Relaxed surfaces of Zr6CN5 (C2/m)

Miller indices refer to the conventional cell with roughly a = 5.7 Å, b = 9.8 Å, c = 5.7 Å, beta = 109.4°. A slab's termination, or an adsorbate's site, needn't be the most stable one. Unless it was free, the lattice is the bulk crystal's, which may come from another functional.

A (131) slab (5 C, 25 N and 30 Zr atoms), relaxed in r2SCAN:
60
Lattice="7.2879 0 0 -2.9155 8.7425 0 0 0 24.2678" pbc="T T F"
C 3.643 3.647 7.449
N 2.162 0.716 7.507
N 6.555 2.158 7.504
N 0.741 5.108 7.507
N 5.091 6.578 7.519
N 2.211 8.012 7.494
Zr 7.274 0.009 7.645
Zr 4.36 1.473 7.639
Zr 1.473 2.919 7.638
Zr 5.819 4.35 7.639
Zr 2.926 5.804 7.624
Zr 0.004 7.284 7.621
N -0.001 0.005 9.808
Zr 2.211 0.704 9.837
N 4.38 1.464 9.828
N 1.455 2.915 9.814
Zr 3.642 3.641 9.824
N 5.825 4.366 9.83
Zr 0.711 5.127 9.839
N 2.916 5.822 9.802
Zr -2.156 6.557 9.843
C -0.005 7.283 9.816
Zr 2.155 8.003 9.835
Zr 6.553 2.195 9.851
Zr 7.273 0.027 12.142
N 2.18 0.725 12.136
Zr 4.387 1.471 12.132
C -0.729 2.187 12.134
Zr 1.442 2.904 12.135
N 3.649 3.65 12.132
Zr -1.443 4.348 12.126
N 0.733 5.106 12.134
N -2.187 6.558 12.134
Zr -0.005 7.293 12.094
N 2.181 8.011 12.134
Zr 2.919 5.824 12.174
N 0.005 0.008 14.438
Zr 2.187 0.733 14.444
Zr -0.724 2.179 14.416
N 1.45 2.911 14.44
Zr 3.619 3.67 14.431
Zr 0.759 5.114 14.433
Zr 5.07 6.56 14.425
Zr 2.203 7.99 14.429
N 4.374 1.459 14.454
N -1.457 4.369 14.46
C 2.919 5.834 14.452
N -0.002 7.295 14.466
Zr 0.011 0.025 16.629
Zr 4.357 1.456 16.63
Zr 1.469 2.901 16.629
Zr -1.445 4.365 16.623
Zr 2.91 5.833 16.647
Zr -0.012 7.313 16.644
N -2.177 6.539 16.749
C 2.186 0.728 16.819
N -0.726 2.217 16.764
N 3.668 3.659 16.761
N 0.703 5.105 16.774
N 2.173 8.009 16.761

A (10-1) slab (5 C, 25 N and 30 Zr atoms), relaxed in r2SCAN:
60
Lattice="6.5181 0 0 0 9.7774 0 0 0 24.2914" pbc="T T F"
N 1.65 1.596 7.51
N 4.87 1.614 7.534
N 1.636 4.889 7.535
C 4.887 4.889 7.465
N 1.65 8.182 7.51
N 4.87 8.163 7.534
Zr 0.003 0 7.638
Zr 3.254 0 7.656
Zr 3.271 3.274 7.652
Zr 6.511 3.276 7.655
Zr 3.271 6.504 7.652
Zr 6.511 6.501 7.655
N 3.261 0 9.814
C 6.517 0 9.83
N 0.001 3.262 9.84
N 3.259 3.27 9.821
Zr 4.907 4.889 9.839
N 0.001 6.515 9.84
N 3.259 6.507 9.821
Zr 1.604 1.613 9.855
Zr 4.915 1.612 9.866
Zr 1.613 4.889 9.874
Zr 1.604 8.164 9.855
Zr 4.915 8.165 9.866
Zr 0.005 0 12.118
N 1.629 1.636 12.146
N 4.888 1.622 12.146
Zr 0.008 3.278 12.138
C 1.629 4.889 12.146
N 4.888 4.889 12.146
Zr 0.008 6.499 12.138
N 1.629 8.142 12.146
N 4.888 8.156 12.146
Zr 3.252 0 12.174
Zr 3.249 3.278 12.154
Zr 3.249 6.499 12.154
Zr 1.654 1.613 14.437
Zr 4.861 1.612 14.426
Zr 1.645 4.889 14.418
Zr 1.654 8.164 14.437
Zr 4.861 8.165 14.426
C 3.259 0 14.461
N 6.515 0 14.477
N 3.256 3.262 14.452
N 6.516 3.27 14.47
Zr 4.869 4.889 14.453
N 3.256 6.515 14.452
N 6.516 6.507 14.47
Zr 0.003 0 16.636
Zr 3.264 3.276 16.636
Zr 6.504 3.274 16.64
Zr 3.264 6.501 16.636
Zr 6.504 6.504 16.64
Zr 3.255 0 16.653
N 1.607 1.596 16.781
N 4.906 1.614 16.758
N 1.622 4.889 16.757
C 4.888 4.889 16.827
N 1.607 8.182 16.781
N 4.906 8.163 16.758
